Relaxed structures from a DFT study of interstitial B in HfZrO4 (P21)

They can include metastable forms and reference structures, such as a clean host or a free molecule. Learned potentials proposed many of the starting structures, and made any amorphous part.

A periodic cell (BHf32O128Zr32, charge +1), relaxed in r2SCAN:
193
Lattice="10.1016 -10.1551 -0.0009 -10.1016 -10.1551 0.0009 -10.097 0 -10.5312" pbc="T T T"
Hf -13.978 -15.219 -10.365
Hf -8.914 -15.214 -10.369
Hf -19.047 -10.15 -10.374
Hf -13.97 -10.153 -10.365
Hf -8.931 -10.134 -10.371
Hf -3.865 -10.148 -10.396
Hf -8.904 -5.091 -10.363
Hf -13.971 -5.122 -10.337
O -2.824 -11.982 -9.981
O -7.89 -17.025 -9.835
O -12.947 -11.957 -9.828
O -7.887 -11.943 -9.843
O -12.967 -6.925 -9.819
O -7.895 -6.899 -9.843
O -2.83 -6.847 -9.83
O -7.911 -1.812 -9.85
O -5.238 -8.883 -9.357
O -10.292 -13.958 -9.349
O -5.243 -13.961 -9.327
O -15.34 -8.883 -9.315
O -10.3 -8.875 -9.336
O -0.213 -8.876 -9.31
O -10.281 -3.8 -9.313
O -5.239 -3.795 -9.327
O -5.203 -11.421 -9.156
O -10.258 -16.493 -9.137
O -5.23 -16.504 -9.118
O -15.337 -11.418 -9.128
O -10.279 -11.419 -9.133
O -0.168 -11.423 -9.131
O -10.276 -6.339 -9.132
O -5.228 -6.345 -9.147
O -7.943 -19.603 -8.617
O -12.994 -14.517 -8.609
O -7.927 -14.505 -8.623
O -2.906 -14.533 -8.585
O -13.002 -9.466 -8.594
O -7.938 -9.453 -8.614
O -2.903 -9.485 -8.629
O -7.936 -4.371 -8.606
Zr -8.907 -17.768 -8.061
Zr -13.976 -12.681 -8.075
Zr -8.896 -12.675 -8.098
Zr -3.857 -12.692 -8.081
Zr -13.963 -7.61 -8.059
Zr -8.917 -7.607 -8.073
Zr -3.866 -7.621 -8.087
Zr -8.908 -2.523 -8.066
Zr -11.296 -15.257 -7.766
Zr -6.215 -10.149 -7.761
Zr -6.226 -15.208 -7.734
Zr -16.339 -10.136 -7.739
Zr -11.283 -10.138 -7.74
Zr -1.175 -10.141 -7.739
Zr -11.275 -5.062 -7.732
Zr -6.229 -5.071 -7.742
O -7.21 -17.05 -7.189
O -12.267 -11.994 -7.158
O -7.205 -11.974 -7.192
O -2.146 -11.999 -7.232
O -12.252 -6.906 -7.196
O -7.214 -6.9 -7.194
O -2.145 -6.935 -7.22
O -7.185 -1.822 -7.198
O -9.91 -13.978 -6.718
O -4.875 -13.93 -6.672
O -9.926 -8.877 -6.684
O -4.877 -8.885 -6.687
O 0.192 -8.881 -6.661
O -9.91 -3.8 -6.671
O -4.861 -3.805 -6.662
O -14.965 -8.875 -6.644
O -9.906 -16.499 -6.475
O -4.855 -16.48 -6.472
O -14.915 -11.419 -6.453
O -9.88 -11.415 -6.472
O -4.86 -11.414 -6.474
O 0.205 -11.417 -6.469
O -4.856 -6.357 -6.5
O -9.908 -6.336 -6.469
O -7.258 -14.477 -5.967
O -2.194 -14.478 -5.97
O -12.301 -9.418 -5.968
O -7.259 -9.404 -5.983
O -2.195 -9.435 -5.979
O 2.851 -9.402 -5.977
O -2.192 -4.374 -5.973
O -7.241 -4.323 -5.965
Hf -11.19 -12.775 -5.566
Hf -11.288 -7.587 -5.451
Hf -6.222 -2.525 -5.457
Hf -6.241 -17.739 -5.441
Hf -6.245 -12.674 -5.431
Hf -1.171 -12.682 -5.446
Hf -6.213 -7.606 -5.449
Hf -1.169 -7.621 -5.44
Hf -8.925 -15.25 -5.091
Hf -3.883 -15.196 -5.108
Hf -14.022 -10.073 -5.112
Hf -8.884 -10.115 -5.127
Hf -3.881 -10.147 -5.102
Hf 1.174 -10.141 -5.092
Hf -8.927 -5.064 -5.108
Hf -3.882 -5.126 -5.119
O -2.854 -16.976 -4.585
O -2.856 -11.953 -4.583
O -7.977 -11.933 -4.561
O 2.229 -11.935 -4.564
O -2.895 -6.959 -4.631
O -7.896 -6.869 -4.577
O 2.185 -6.87 -4.563
O -2.663 -1.889 -4.376
O -5.254 -13.936 -4.072
O -0.188 -13.94 -4.077
O -5.26 -8.883 -4.074
O -0.198 -8.873 -4.063
O 4.817 -8.855 -4.074
O -10.244 -8.837 -4.105
O -0.172 -3.816 -4.097
O -5.267 -3.78 -4.045
O -5.251 -16.468 -3.884
O -0.182 -16.477 -3.875
O -5.256 -11.416 -3.872
O -0.174 -11.413 -3.867
O 4.95 -11.409 -3.888
O -5.273 -6.35 -3.899
O -0.213 -6.328 -3.866
O -10.496 -11.488 -3.8
O -2.916 -19.441 -3.445
O -7.939 -14.508 -3.339
O -2.905 -14.52 -3.342
O 2.15 -14.541 -3.34
O -7.955 -9.45 -3.341
O -2.905 -9.464 -3.342
O 2.154 -9.443 -3.342
O -3.06 -4.627 -3.316
B -1.748 -1.645 -3.177
Zr -3.888 -17.699 -2.82
Zr -8.922 -12.693 -2.764
Zr -3.874 -12.673 -2.807
Zr 1.188 -12.675 -2.803
Zr -8.892 -7.561 -2.812
Zr -3.86 -7.593 -2.814
Zr 1.155 -7.585 -2.793
Zr -4.001 -2.662 -2.764
Zr -6.237 -15.207 -2.463
Zr -1.18 -15.203 -2.483
Zr -6.229 -10.133 -2.46
Zr -1.189 -10.14 -2.468
Zr 3.862 -10.144 -2.487
Zr -11.315 -9.756 -2.465
Zr -6.256 -5.109 -2.464
Zr -1.229 -5.008 -2.449
O -1.853 -2.753 -2.255
O -2.114 -17.101 -1.947
O -7.228 -11.99 -1.923
O -2.154 -11.989 -1.93
O 2.933 -12.005 -1.943
O -7.197 -6.921 -1.918
O -2.152 -6.949 -1.938
O 2.894 -6.905 -1.933
O -4.86 -13.949 -1.406
O 0.18 -13.934 -1.418
O -4.854 -8.88 -1.406
O 0.186 -8.876 -1.4
O 5.24 -8.892 -1.432
O -4.879 -3.854 -1.36
O -9.782 -8.784 -1.297
O 0.298 -3.82 -1.341
O -4.843 -16.492 -1.21
O 0.2 -16.44 -1.214
O 5.287 -11.461 -1.233
O -10.025 -11.368 -1.223
O -4.859 -11.418 -1.204
O 0.209 -11.411 -1.205
O -4.864 -6.361 -1.198
O 0.193 -6.335 -1.215
O -2.195 -14.501 -0.704
O 2.848 -14.483 -0.71
O -7.216 -9.451 -0.681
O -2.19 -9.43 -0.691
O 2.863 -9.431 -0.712
O 7.895 -9.343 -0.698
O 2.893 -4.36 -0.68
O -2.128 -4.507 -0.583
Hf -6.224 -12.69 -0.168
Hf -1.171 -12.687 -0.182
Hf 3.877 -12.697 -0.163
Hf -6.221 -7.637 -0.157
Hf -1.176 -7.6 -0.187
Hf 3.879 -7.616 -0.192
Hf -1.113 -2.601 -0.165
Hf -1.133 -17.704 -0.137

A periodic cell (BHf32O128Zr32, charge -1), relaxed in r2SCAN:
193
Lattice="10.1016 -10.1551 -0.0009 -10.1016 -10.1551 0.0009 -10.097 0 -10.5312" pbc="T T T"
Hf -8.961 -15.218 -10.364
Hf -19.081 -10.216 -10.377
Hf -13.937 -10.194 -10.38
Hf -3.874 -10.15 -10.362
Hf -8.931 -10.127 -10.357
Hf -13.911 -5.056 -10.384
Hf -13.968 -15.22 -10.338
Hf -8.93 -5.065 -10.35
O -8.071 -17.046 -9.99
O -7.966 -1.913 -9.897
O -12.955 -11.978 -9.823
O -2.865 -11.971 -9.847
O -7.894 -11.923 -9.835
O -7.906 -6.87 -9.826
O -2.861 -6.885 -9.832
O -13.031 -6.839 -9.779
O -15.219 -8.925 -9.406
O -5.235 -14.016 -9.326
O -10.305 -13.939 -9.321
O -10.296 -8.864 -9.328
O -5.251 -8.886 -9.324
O -0.228 -8.894 -9.346
O -10.314 -3.82 -9.333
O -5.25 -3.8 -9.318
O -0.244 -11.447 -9.159
O -10.313 -16.493 -9.148
O -15.366 -11.409 -9.143
O -10.283 -11.405 -9.134
O -5.234 -11.438 -9.122
O -10.304 -6.345 -9.12
O -5.235 -6.341 -9.111
O -5.641 -16.701 -8.919
O -8.147 -19.937 -8.554
O -13 -14.534 -8.589
O -7.926 -14.462 -8.637
O -2.898 -14.51 -8.594
O -12.965 -9.479 -8.585
O -2.905 -9.467 -8.598
O -7.944 -9.439 -8.604
O -7.955 -4.386 -8.587
Zr -8.834 -17.896 -8.155
Zr -8.92 -12.66 -8.067
Zr -3.829 -12.645 -8.065
Zr -8.92 -7.596 -8.06
Zr -3.867 -7.604 -8.056
Zr -8.895 -2.498 -8.064
B -6.462 -17.652 -8
Zr -13.997 -12.657 -8.046
Zr -14.052 -7.677 -7.98
Zr -16.337 -9.983 -7.772
Zr -11.267 -15.243 -7.732
Zr -6.231 -15 -7.654
Zr -11.277 -10.143 -7.705
Zr -6.231 -10.134 -7.733
Zr -1.161 -10.128 -7.734
Zr -11.291 -5.077 -7.713
Zr -6.237 -5.062 -7.717
O -12.249 -12.002 -7.186
O -7.176 -11.994 -7.194
O -2.15 -11.97 -7.181
O -7.204 -6.913 -7.184
O -2.17 -6.915 -7.183
O -7.21 -1.843 -7.181
O -7.294 -16.79 -7.13
O -12.273 -6.914 -7.148
O -9.904 -13.963 -6.682
O -9.887 -8.869 -6.659
O -4.873 -8.857 -6.668
O 0.188 -8.883 -6.656
O -9.918 -3.793 -6.669
O -4.862 -3.8 -6.661
O -4.828 -13.857 -6.62
O -14.961 -11.407 -6.473
O -9.875 -11.424 -6.466
O -4.842 -11.361 -6.458
O 0.191 -11.41 -6.463
O -14.708 -8.942 -6.452
O -9.903 -6.334 -6.465
O -9.925 -16.494 -6.445
O -4.837 -16.387 -6.45
O -4.86 -6.331 -6.437
O -2.19 -14.474 -5.951
O -7.243 -9.42 -5.955
O -2.196 -9.401 -5.972
O 2.857 -9.346 -5.99
O -7.245 -4.338 -5.954
O -7.252 -14.389 -5.936
O -12.195 -9.487 -5.893
O -2.19 -4.35 -5.948
Hf -6.133 -17.791 -5.494
Hf -6.216 -2.514 -5.46
Hf -11.261 -12.706 -5.45
Hf -1.164 -12.677 -5.431
Hf -6.199 -12.611 -5.397
Hf -11.285 -7.615 -5.435
Hf -6.227 -7.606 -5.425
Hf -1.161 -7.603 -5.446
Hf -8.909 -15.261 -5.109
Hf -3.862 -15.202 -5.061
Hf -8.938 -10.135 -5.088
Hf -3.859 -10.12 -5.092
Hf 1.181 -10.137 -5.106
Hf -8.928 -5.062 -5.099
Hf -3.868 -5.072 -5.077
Hf -13.941 -10.184 -5.038
O -2.843 -11.931 -4.557
O 2.213 -11.931 -4.563
O -7.904 -6.865 -4.566
O 2.249 -6.875 -4.563
O -2.838 -1.857 -4.553
O -2.842 -17.015 -4.542
O -7.888 -11.911 -4.547
O -2.836 -6.873 -4.543
O -0.189 -13.94 -4.064
O -5.242 -8.87 -4.073
O -0.188 -8.873 -4.068
O -5.248 -3.803 -4.059
O -0.178 -3.816 -4.079
O -5.249 -13.925 -4.049
O -10.288 -8.867 -4.042
O 4.836 -8.868 -4.001
O -0.191 -16.481 -3.879
O -10.286 -11.42 -3.869
O -5.219 -11.392 -3.855
O -0.173 -11.403 -3.864
O 4.881 -11.418 -3.85
O -5.199 -16.469 -3.843
O -5.22 -6.341 -3.818
O -0.156 -6.348 -3.844
O -2.889 -19.592 -3.314
O -7.943 -14.529 -3.336
O -2.888 -14.489 -3.322
O 2.152 -14.525 -3.333
O 2.15 -9.461 -3.34
O -7.948 -9.432 -3.328
O -2.884 -9.424 -3.331
O -2.89 -4.384 -3.316
Zr -3.878 -17.748 -2.78
Zr -8.915 -12.693 -2.812
Zr -3.864 -12.665 -2.781
Zr 1.193 -12.671 -2.804
Zr -8.941 -7.588 -2.801
Zr -3.882 -7.61 -2.77
Zr 1.217 -7.608 -2.804
Zr -3.873 -2.541 -2.79
Zr -6.229 -15.216 -2.46
Zr -1.181 -15.212 -2.47
Zr -11.286 -10.142 -2.464
Zr -6.247 -10.145 -2.471
Zr -1.165 -10.122 -2.469
Zr 3.876 -10.131 -2.457
Zr -1.163 -5.078 -2.483
Zr -6.248 -5.079 -2.441
O -2.169 -17.047 -1.911
O -7.203 -11.997 -1.934
O 2.898 -11.988 -1.916
O -2.161 -11.948 -1.904
O -7.208 -6.939 -1.942
O -2.197 -6.871 -1.876
O 2.904 -6.905 -1.911
O -2.169 -1.826 -1.916
O -4.867 -13.953 -1.39
O 0.17 -13.935 -1.403
O -9.926 -8.877 -1.397
O -4.909 -8.885 -1.433
O 0.17 -8.857 -1.395
O 5.239 -8.876 -1.373
O -4.871 -3.809 -1.396
O 0.172 -3.806 -1.409
O -4.858 -16.49 -1.18
O 0.165 -16.463 -1.241
O -9.921 -11.438 -1.231
O -4.854 -11.421 -1.212
O 0.202 -11.399 -1.203
O 5.234 -11.419 -1.19
O 0.177 -6.336 -1.18
O -4.918 -6.341 -1.076
O -2.2 -14.48 -0.691
O 2.827 -14.479 -0.704
O -2.203 -9.376 -0.699
O 2.84 -9.393 -0.704
O 7.9 -9.415 -0.691
O 2.853 -4.355 -0.694
O -2.205 -4.324 -0.701
O -7.266 -9.477 -0.643
Hf -1.171 -17.745 -0.166
Hf -6.227 -12.692 -0.162
Hf -1.169 -12.682 -0.164
Hf 3.863 -12.697 -0.167
Hf 3.877 -7.602 -0.154
Hf -1.169 -2.533 -0.165
Hf -6.322 -7.676 -0.143
Hf -1.207 -7.588 -0.136

A periodic cell (BHf32O128Zr32, atomic moments summing to 0.7 μB), relaxed in r2SCAN:
193
Lattice="10.1016 -10.1551 -0.0009 -10.1016 -10.1551 0.0009 -10.097 0 -10.5312" pbc="T T T"
Hf -8.943 -15.227 -10.356
Hf -19.062 -10.193 -10.368
Hf -13.94 -10.195 -10.387
Hf -8.929 -10.129 -10.352
Hf -3.877 -10.147 -10.362
Hf -13.902 -5.039 -10.393
Hf -13.97 -15.217 -10.34
Hf -8.93 -5.062 -10.349
O -8.022 -17.075 -9.934
O -7.945 -1.872 -9.877
O -12.947 -11.968 -9.818
O -2.85 -11.959 -9.837
O -7.892 -11.923 -9.83
O -7.907 -6.865 -9.825
O -2.857 -6.878 -9.829
O -13.034 -6.837 -9.782
O -15.227 -8.921 -9.425
O -5.23 -14.012 -9.323
O -10.298 -13.95 -9.32
O -10.298 -8.864 -9.328
O -5.252 -8.882 -9.326
O -0.239 -8.886 -9.333
O -10.309 -3.809 -9.33
O -5.25 -3.795 -9.318
O -10.302 -16.501 -9.133
O -15.354 -11.406 -9.133
O -10.281 -11.409 -9.129
O -5.23 -11.436 -9.123
O -0.217 -11.434 -9.144
O -10.307 -6.341 -9.12
O -5.234 -6.338 -9.113
O -5.633 -16.705 -8.896
O -8.095 -19.819 -8.586
O -12.997 -14.526 -8.59
O -7.924 -14.464 -8.634
O -2.899 -14.514 -8.596
O -12.965 -9.46 -8.588
O -2.91 -9.463 -8.596
O -7.946 -9.438 -8.6
O -7.949 -4.372 -8.591
Zr -8.928 -17.867 -8.125
Zr -8.917 -12.66 -8.065
Zr -3.829 -12.641 -8.065
Zr -8.919 -7.594 -8.058
Zr -3.87 -7.6 -8.054
Zr -8.891 -2.498 -8.057
B -6.459 -17.586 -7.993
Zr -13.992 -12.657 -8.047
Zr -13.988 -7.677 -7.995
Zr -11.278 -15.231 -7.725
Zr -11.267 -10.141 -7.708
Zr -6.23 -10.134 -7.733
Zr -1.182 -10.143 -7.731
Zr -16.32 -9.99 -7.749
Zr -11.28 -5.06 -7.715
Zr -6.233 -5.061 -7.719
Zr -6.23 -14.977 -7.648
O -7.299 -16.779 -7.159
O -12.25 -11.99 -7.18
O -7.171 -12.004 -7.194
O -2.148 -11.977 -7.176
O -12.271 -6.909 -7.159
O -7.207 -6.903 -7.183
O -2.166 -6.91 -7.182
O -7.223 -1.796 -7.167
O -9.905 -13.963 -6.676
O -9.894 -8.867 -6.658
O -4.874 -8.855 -6.671
O 0.174 -8.891 -6.664
O -9.915 -3.789 -6.664
O -4.866 -3.794 -6.66
O -4.817 -13.864 -6.614
O -9.911 -16.505 -6.453
O -14.96 -11.405 -6.468
O -9.878 -11.42 -6.464
O -4.841 -11.364 -6.46
O 0.19 -11.41 -6.454
O -14.765 -8.931 -6.499
O -9.907 -6.329 -6.463
O -4.87 -16.414 -6.44
O -4.859 -6.327 -6.438
O -7.243 -9.417 -5.96
O -2.199 -9.398 -5.97
O 2.851 -9.332 -5.967
O -7.253 -4.316 -5.962
O -2.192 -4.341 -5.951
O -2.188 -14.482 -5.95
O -7.251 -14.392 -5.932
O -12.219 -9.46 -5.913
Hf -6.217 -2.509 -5.453
Hf -6.152 -17.782 -5.412
Hf -11.262 -12.697 -5.443
Hf -1.162 -12.679 -5.421
Hf -6.195 -12.612 -5.391
Hf -11.278 -7.611 -5.428
Hf -6.227 -7.606 -5.428
Hf -1.168 -7.604 -5.438
Hf -8.919 -15.242 -5.103
Hf -3.861 -15.208 -5.063
Hf -13.945 -10.171 -5.055
Hf -8.933 -10.134 -5.088
Hf -3.861 -10.122 -5.095
Hf 1.183 -10.143 -5.098
Hf -8.924 -5.062 -5.096
Hf -3.872 -5.065 -5.077
O -2.84 -11.932 -4.553
O 2.216 -11.925 -4.551
O -7.903 -6.86 -4.566
O 2.248 -6.861 -4.565
O -2.836 -1.831 -4.553
O -2.848 -17.02 -4.548
O -7.883 -11.907 -4.544
O -2.836 -6.866 -4.546
O -0.186 -13.941 -4.058
O -5.24 -8.871 -4.08
O -0.182 -8.871 -4.069
O -5.248 -3.795 -4.057
O -0.182 -3.808 -4.074
O -5.247 -13.933 -4.045
O -10.291 -8.865 -4.047
O 4.843 -8.867 -4.012
O -0.19 -16.48 -3.87
O -10.282 -11.415 -3.865
O -5.212 -11.399 -3.856
O -0.172 -11.405 -3.855
O -5.207 -16.48 -3.832
O 4.882 -11.41 -3.85
O -5.218 -6.337 -3.819
O -0.158 -6.342 -3.848
O -2.888 -19.589 -3.32
O -7.946 -14.525 -3.337
O -2.885 -14.499 -3.325
O 2.156 -14.519 -3.333
O -7.947 -9.424 -3.337
O -2.878 -9.42 -3.337
O 2.158 -9.446 -3.335
O -2.889 -4.373 -3.32
Zr -3.868 -17.752 -2.769
Zr -8.913 -12.686 -2.806
Zr -3.859 -12.672 -2.779
Zr 1.191 -12.67 -2.795
Zr -8.94 -7.591 -2.802
Zr -3.871 -7.607 -2.78
Zr 1.205 -7.605 -2.793
Zr -3.867 -2.531 -2.79
Zr -6.232 -15.208 -2.452
Zr -1.175 -15.208 -2.461
Zr -11.284 -10.142 -2.462
Zr -6.249 -10.149 -2.486
Zr -1.167 -10.125 -2.468
Zr -1.164 -5.066 -2.482
Zr 3.873 -10.137 -2.449
Zr -6.243 -5.067 -2.448
O -2.162 -17.044 -1.914
O -7.201 -11.996 -1.932
O -2.159 -11.952 -1.9
O 2.9 -11.987 -1.91
O -7.21 -6.925 -1.941
O -2.195 -6.862 -1.876
O 2.898 -6.899 -1.911
O -2.164 -1.821 -1.912
O -4.905 -8.883 -1.452
O -4.864 -13.952 -1.385
O 0.181 -13.94 -1.394
O -9.925 -8.874 -1.395
O 0.169 -8.855 -1.393
O 5.233 -8.876 -1.378
O -4.866 -3.804 -1.394
O 0.177 -3.8 -1.405
O -4.857 -16.488 -1.178
O 0.179 -16.471 -1.222
O -9.913 -11.428 -1.219
O -4.855 -11.419 -1.211
O 0.201 -11.4 -1.196
O 5.237 -11.42 -1.187
O 0.179 -6.332 -1.184
O -4.911 -6.336 -1.079
O -2.198 -14.48 -0.691
O 2.835 -14.484 -0.697
O -7.263 -9.462 -0.68
O -2.206 -9.37 -0.701
O 2.839 -9.393 -0.7
O 7.895 -9.406 -0.693
O -2.198 -4.313 -0.701
O 2.85 -4.344 -0.691
Hf -1.179 -17.75 -0.172
Hf -6.227 -12.684 -0.158
Hf -1.165 -12.685 -0.159
Hf 3.865 -12.693 -0.162
Hf -6.294 -7.679 -0.197
Hf 3.875 -7.601 -0.154
Hf -1.158 -2.522 -0.164
Hf -1.201 -7.587 -0.143

A periodic cell (BHf32O128Zr32, charge +2, atomic moments summing to 0.7 μB), relaxed in r2SCAN:
193
Lattice="10.1016 -10.1551 -0.0009 -10.1016 -10.1551 0.0009 -10.097 0 -10.5312" pbc="T T T"
Hf -8.905 -15.224 -10.359
Hf -18.968 -10.2 -10.356
Hf -8.95 -10.158 -10.357
Hf -3.858 -10.161 -10.385
Hf -13.974 -10.143 -10.37
Hf -13.969 -5.077 -10.366
Hf -8.92 -5.067 -10.36
Hf -14.038 -14.991 -10.276
O -2.872 -6.948 -10.084
O -7.916 -17.049 -9.846
O -12.979 -11.991 -9.835
O -7.893 -11.95 -9.826
O -2.83 -11.933 -9.831
O -12.94 -6.871 -9.837
O -7.885 -6.877 -9.832
O -7.898 -1.812 -9.822
O -10.298 -13.972 -9.327
O -5.238 -13.951 -9.327
O -15.331 -8.864 -9.346
O -10.294 -8.878 -9.329
O -5.225 -8.865 -9.345
O -0.13 -8.924 -9.323
O -10.291 -3.807 -9.331
O -5.302 -3.715 -9.277
O -10.297 -16.531 -9.145
O -5.231 -16.49 -9.135
O -15.33 -11.384 -9.134
O -10.291 -11.427 -9.132
O -5.216 -11.406 -9.137
O -0.167 -11.434 -9.122
O -10.268 -6.342 -9.136
O -5.154 -6.282 -9.149
O -7.917 -19.6 -8.616
O -12.999 -14.511 -8.599
O -7.941 -14.536 -8.611
O -2.886 -14.516 -8.614
O -12.99 -9.463 -8.615
O -7.936 -9.442 -8.616
O -2.865 -9.406 -8.644
O -7.948 -4.386 -8.601
Zr -8.91 -12.685 -8.069
Zr -3.865 -12.681 -8.066
Zr -13.96 -7.608 -8.075
Zr -8.916 -7.604 -8.062
Zr -8.884 -17.773 -8.046
Zr -13.98 -12.633 -8.025
Zr -3.906 -7.631 -8.03
Zr -8.92 -2.543 -8.041
Zr -11.264 -15.214 -7.726
Zr -6.212 -15.21 -7.734
Zr -6.246 -10.162 -7.739
Zr -1.188 -10.163 -7.735
Zr -16.331 -10.139 -7.737
Zr -11.276 -10.137 -7.733
Zr -11.286 -5.073 -7.739
Zr -6.242 -5.07 -7.716
O -2.166 -6.91 -7.279
O -7.198 -17.051 -7.193
O -12.258 -11.972 -7.181
O -7.198 -11.993 -7.191
O -2.16 -11.977 -7.183
O -12.242 -6.914 -7.199
O -7.187 -6.918 -7.203
O -7.208 -1.832 -7.183
O -9.904 -13.962 -6.668
O -4.857 -13.955 -6.662
O -14.965 -8.89 -6.69
O -9.906 -8.882 -6.668
O -4.871 -8.88 -6.687
O 0.173 -8.886 -6.684
O -9.923 -3.807 -6.658
O -4.859 -3.81 -6.66
O -9.911 -16.498 -6.479
O -4.84 -16.498 -6.476
O -14.967 -11.433 -6.474
O -9.896 -11.422 -6.474
O -4.853 -11.415 -6.467
O 0.195 -11.422 -6.46
O -4.855 -6.35 -6.46
O -9.891 -6.341 -6.464
O -7.243 -14.492 -5.965
O -2.198 -14.488 -5.968
O -12.296 -9.41 -5.976
O -7.245 -9.417 -5.97
O -2.21 -9.402 -5.983
O 2.829 -9.391 -5.987
O -2.182 -4.352 -5.98
O -7.257 -4.337 -5.962
Hf -6.226 -17.768 -5.461
Hf -1.174 -7.62 -5.452
Hf -11.259 -12.701 -5.44
Hf -6.217 -12.691 -5.435
Hf -1.177 -12.687 -5.438
Hf -11.255 -7.613 -5.45
Hf -6.223 -7.617 -5.433
Hf -6.23 -2.55 -5.426
Hf -8.925 -15.235 -5.109
Hf -3.868 -15.234 -5.096
Hf -13.959 -10.209 -5.143
Hf -8.921 -10.155 -5.103
Hf -3.871 -10.157 -5.094
Hf 1.171 -10.145 -5.101
Hf -8.937 -5.065 -5.092
Hf -3.871 -5.075 -5.097
O -2.816 -17.02 -4.574
O -7.894 -11.951 -4.567
O -2.846 -11.944 -4.561
O 2.213 -11.935 -4.553
O -7.902 -6.865 -4.579
O -2.842 -6.88 -4.594
O 2.211 -6.868 -4.563
O -2.85 -1.842 -4.588
O -5.239 -13.961 -4.056
O -0.197 -13.941 -4.055
O -10.297 -8.879 -4.059
O -5.237 -8.883 -4.08
O -0.188 -8.86 -4.076
O 4.83 -8.95 -4.133
O -5.247 -3.818 -4.062
O -0.176 -3.805 -4.07
O -5.244 -16.514 -3.881
O 4.883 -11.452 -3.869
O -10.281 -11.425 -3.874
O -5.228 -11.423 -3.865
O -0.179 -11.408 -3.865
O -5.227 -6.349 -3.866
O -0.166 -6.341 -3.868
O -0.2 -16.486 -3.846
O -2.882 -19.674 -3.388
O -7.937 -9.437 -3.355
O -2.887 -9.445 -3.35
O -7.926 -14.517 -3.35
O -2.882 -14.509 -3.343
O 2.152 -14.522 -3.342
O 2.155 -9.434 -3.345
O -2.883 -4.385 -3.35
Zr -3.912 -17.925 -2.984
Zr -8.924 -12.676 -2.806
Zr -3.853 -12.671 -2.804
Zr 1.185 -12.67 -2.801
Zr -8.89 -7.592 -2.834
Zr -3.855 -7.603 -2.804
Zr 1.2 -7.601 -2.803
Zr -3.859 -2.549 -2.797
Zr -6.259 -15.196 -2.507
Zr -1.158 -15.149 -2.475
Zr -11.26 -10.172 -2.465
Zr 3.846 -10.195 -2.49
Zr -6.221 -10.133 -2.484
Zr -1.179 -10.135 -2.47
Zr -6.227 -5.07 -2.471
Zr -1.171 -5.071 -2.47
O -7.216 -11.975 -1.926
O -2.149 -11.983 -1.92
O 2.892 -11.997 -1.911
O -7.199 -6.914 -1.93
O -2.141 -6.908 -1.932
O 2.988 -6.888 -1.92
O -2.146 -1.831 -1.929
O -2.252 -16.986 -1.833
O -4.878 -13.953 -1.378
O 0.186 -13.945 -1.392
O -9.873 -8.879 -1.399
O -4.861 -8.876 -1.417
O 0.182 -8.874 -1.411
O 5.152 -8.937 -1.436
O -4.867 -3.814 -1.402
O 0.197 -3.803 -1.405
O -4.595 -16.524 -1.151
O 0.199 -16.493 -1.228
O -9.899 -11.417 -1.207
O -4.852 -11.413 -1.213
O 0.197 -11.415 -1.202
O 5.256 -11.442 -1.202
O -4.847 -6.343 -1.205
O 0.228 -6.343 -1.209
B -3.31 -17.135 -0.891
O -2.217 -14.472 -0.697
O 2.854 -14.497 -0.698
O -7.224 -9.434 -0.7
O -2.192 -9.415 -0.7
O 2.809 -9.403 -0.699
O 7.939 -9.4 -0.723
O -2.194 -4.332 -0.705
O 2.871 -4.341 -0.704
Hf -1.176 -12.681 -0.162
Hf 3.885 -12.696 -0.165
Hf -6.242 -12.65 -0.191
Hf 3.819 -7.681 -0.169
Hf -6.213 -7.61 -0.175
Hf -1.166 -7.61 -0.177
Hf -1.168 -2.542 -0.167
Hf -0.939 -17.849 -0.143
